Relaxed structures: P21/m HfS3(001) on Pnnm RuSb2(110)

3 cells of HfS3(001) on 2 of RuSb2(110), with [1-10] along [001]; the film is strained by +2.7% and +1.8% in the plane and −1.1% along its normal. The learned potential PET-MAD placed the film on the substrate, for up to three pairs of terminations. DFT then relaxed up to 6 Å on each side of the interface, with the rest of the substrate held and the rest of the film rigid, and the same atoms of each slab alone.

The interface (18 Hf, 20 Ru, 54 S and 40 Sb atoms), relaxed in r2SCAN+rVV10:
132
Lattice="6.4025 0 0 0 8.9645 0 0 0 60.48" pbc="T T F"
Sb 0.001 3.891 6.863
Sb 3.202 3.891 6.863
Sb 1.603 8.887 7.807
Sb 4.805 8.887 7.807
Ru 1.6 2.451 8.492
Ru 4.802 2.451 8.492
Ru 0 6.933 8.579
Ru 3.202 6.933 8.579
Sb 1.604 4.994 9.389
Sb 4.805 4.994 9.389
Sb 0.002 1.89 10.554
Sb 3.203 1.89 10.554
Sb 0 8.002 10.951
Sb 3.202 8.002 10.951
Sb 1.601 4.89 12.22
Sb 4.802 4.89 12.22
Ru 0 2.922 13.005
Ru 3.201 2.922 13.005
Ru 1.601 7.405 13.005
Ru 4.802 7.405 13.005
Sb 1.601 0.955 13.79
Sb 4.802 0.955 13.79
Sb 0 6.853 15.051
Sb 3.201 6.853 15.051
Sb 0 3.994 15.411
Sb 3.201 3.994 15.411
Sb 1.601 0.928 16.672
Sb 4.802 0.928 16.672
Ru 1.601 3.442 17.457
Ru 4.802 3.442 17.457
Ru 0 7.925 17.457
Ru 3.201 7.925 17.457
Sb 1.601 5.957 18.242
Sb 4.802 5.957 18.242
Sb 0 2.891 19.503
Sb 3.201 2.891 19.503
Sb 0 0.032 19.863
Sb 3.201 0.032 19.863
Sb 1.601 5.93 21.124
Sb 4.802 5.93 21.124
Ru 0 3.962 21.909
Ru 3.201 3.962 21.909
Ru 1.601 8.445 21.909
Ru 4.802 8.445 21.909
Sb 1.601 1.994 22.694
Sb 4.802 1.994 22.694
Sb 3.2 7.828 23.941
Sb 0.003 7.874 23.955
Sb 0.011 5.022 24.33
Sb 3.194 4.984 24.348
Sb 1.65 1.902 25.549
Sb 4.753 1.91 25.518
Ru 4.817 4.497 26.343
Ru 3.222 8.851 26.297
Ru 6.387 8.953 26.308
Ru 1.593 4.455 26.419
Sb 1.577 6.966 27.077
Sb 4.819 6.974 27.136
Sb 6.311 2.955 27.973
Sb 3.259 3.606 28.291
S 1.182 6.62 30.208
S 3.328 0.551 30.286
S 1.577 1.781 30.35
S 5.812 7.835 30.302
S 3.382 5.081 30.354
S 5.843 3.396 30.491
Hf 3.553 2.728 31.727
Hf 5.638 5.666 31.709
Hf 1.39 8.659 31.84
S 5.668 1.18 32.718
S 1.414 4.194 32.723
S 3.519 7.177 32.699
S 2.496 1.231 33.609
S 4.604 4.194 33.587
S 0.309 7.129 33.606
Hf 0.336 2.688 34.524
Hf 2.47 5.676 34.524
Hf 4.604 8.665 34.524
S 0.109 0.591 36.054
S 4.829 1.809 36.051
S 2.243 3.579 36.054
S 0.561 4.797 36.051
S 4.377 6.567 36.054
S 2.695 7.785 36.051
S 2.319 1.278 39.093
S 0.636 2.493 39.109
S 4.453 4.266 39.093
S 2.77 5.481 39.109
S 0.185 7.254 39.093
S 4.904 8.469 39.109
Hf 0.414 0.388 40.631
Hf 2.548 3.376 40.631
Hf 4.683 6.364 40.631
S 4.685 1.884 41.516
S 0.417 4.872 41.516
S 2.551 7.861 41.516
S 1.483 1.882 42.46
S 3.618 4.87 42.46
S 5.752 7.859 42.46
Hf 3.617 0.391 43.347
Hf 5.751 3.379 43.347
Hf 1.483 6.367 43.347
S 5.524 1.282 44.878
S 3.842 2.5 44.874
S 1.256 4.27 44.878
S 5.976 5.488 44.874
S 3.39 7.258 44.878
S 1.708 8.476 44.874
S 3.917 0.196 47.932
S 1.332 1.969 47.917
S 6.051 3.184 47.932
S 3.466 4.957 47.917
S 1.783 6.172 47.932
S 5.6 7.945 47.917
Hf 5.83 1.079 49.455
Hf 1.561 4.067 49.455
Hf 3.695 7.055 49.455
S 3.697 2.571 50.334
S 5.831 5.56 50.334
S 1.563 8.548 50.334
S 0.496 2.572 51.275
S 2.63 5.56 51.275
S 4.764 8.548 51.275
Hf 2.627 1.081 52.158
Hf 4.761 4.069 52.158
Hf 0.493 7.057 52.158
S 0.713 0.195 53.681
S 4.534 1.973 53.692
S 2.847 3.183 53.681
S 0.266 4.961 53.692
S 4.982 6.171 53.681
S 2.4 7.949 53.692

The strained slab of P21/m HfS3(001) alone (18 Hf and 54 S atoms), relaxed in r2SCAN+rVV10:
72
Lattice="6.4025 0 0 0 8.9645 0 0 0 38.4" pbc="T T F"
S 3.323 0.602 7.488
S 1.631 1.812 7.492
S 5.457 3.59 7.488
S 3.765 4.801 7.492
S 1.188 6.578 7.488
S 5.899 7.789 7.492
Hf 3.545 2.7 9.022
Hf 5.679 5.688 9.023
Hf 1.411 8.676 9.022
S 5.68 1.205 9.907
S 1.411 4.194 9.907
S 3.546 7.182 9.907
S 2.479 1.205 10.852
S 4.613 4.194 10.852
S 0.345 7.182 10.852
Hf 0.344 2.698 11.737
Hf 2.478 5.686 11.737
Hf 4.612 8.674 11.737
S 0.117 0.6 13.267
S 4.838 1.818 13.263
S 2.251 3.589 13.267
S 0.57 4.807 13.263
S 4.385 6.577 13.267
S 2.704 7.795 13.263
S 2.328 1.287 16.306
S 0.644 2.502 16.321
S 4.462 4.275 16.306
S 2.779 5.491 16.321
S 0.193 7.263 16.306
S 4.913 8.479 16.321
Hf 0.423 0.397 17.844
Hf 2.557 3.385 17.844
Hf 4.691 6.373 17.844
S 4.694 1.894 18.729
S 0.426 4.882 18.729
S 2.56 7.87 18.729
S 1.492 1.892 19.673
S 3.626 4.88 19.673
S 5.76 7.868 19.673
Hf 3.625 0.401 20.56
Hf 5.76 3.389 20.56
Hf 1.491 6.377 20.56
S 5.532 1.292 22.09
S 3.851 2.51 22.087
S 1.264 4.28 22.09
S 5.985 5.498 22.087
S 3.398 7.268 22.09
S 1.716 8.486 22.087
S 3.926 0.205 25.145
S 1.34 1.978 25.13
S 6.06 3.194 25.145
S 3.475 4.966 25.13
S 1.791 6.182 25.145
S 5.609 7.954 25.13
Hf 5.838 1.088 26.667
Hf 1.57 4.076 26.667
Hf 3.704 7.065 26.667
S 3.706 2.581 27.546
S 5.84 5.569 27.546
S 1.571 8.557 27.546
S 0.504 2.581 28.488
S 2.638 5.569 28.488
S 4.773 8.557 28.488
Hf 2.635 1.09 29.37
Hf 4.77 4.078 29.37
Hf 0.501 7.066 29.37
S 0.722 0.204 30.894
S 4.543 1.982 30.904
S 2.856 3.192 30.894
S 0.274 4.971 30.904
S 4.99 6.18 30.894
S 2.409 7.959 30.904
